Relaxed structures: I41/a CaMoO4(001) on P43212 ZnP2(001)

1 cell of CaMoO4(001) on 1 of ZnP2(001), with [010] along [100]; the film is strained by −3.3% and −3.3% in the plane and +2.7% along its normal. The learned potential PET-MAD placed the film on the substrate, for up to three pairs of terminations. DFT then relaxed up to 6 Å on each side of the interface, with the rest of the substrate held and the rest of the film rigid, and the same atoms of each slab alone.

The strained slab of I41/a CaMoO4(001) alone (7 Ca, 7 Mo and 28 O atoms), relaxed in r2SCAN+rVV10:
42
Lattice="5.0366 0 0 0 5.0366 0 0 0 33.6" pbc="T T F"
O 4.692 1.4 7.129
O 2.992 4.111 7.129
Mo 3.843 0.236 8.123
Ca 1.326 2.754 8.146
O 2.577 1.093 9.058
O 0.075 4.416 9.055
O 0.041 1.931 10.019
O 2.613 3.578 10.018
Ca 1.326 0.235 10.981
Mo 3.844 2.753 10.991
O 3.045 1.512 11.966
O 4.646 3.991 11.969
O 0.518 1.524 12.912
O 2.138 3.978 12.907
Ca 3.845 0.234 13.896
Mo 1.327 2.754 13.898
O 2.56 1.946 14.881
O 0.103 3.569 14.887
O 0.104 1.051 15.811
O 2.558 4.465 15.814
Mo 1.327 0.235 16.8
Ca 3.846 2.754 16.801
O 2.139 1.459 17.79
O 0.518 4.042 17.786
O 4.656 1.459 18.714
O 3.036 4.043 18.719
Mo 3.846 0.235 19.705
Ca 1.327 2.753 19.703
O 2.622 1.051 20.693
O 0.042 4.464 20.688
O 0.056 1.956 21.64
O 2.604 3.558 21.639
Ca 1.326 0.236 22.631
Mo 3.845 2.753 22.609
O 3.027 1.519 23.582
O 4.66 3.988 23.582
O 0.477 1.49 24.573
O 2.174 4.018 24.576
Ca 3.842 0.237 25.461
Mo 1.323 2.755 25.513
O 2.492 1.897 26.496
O 0.149 3.61 26.494
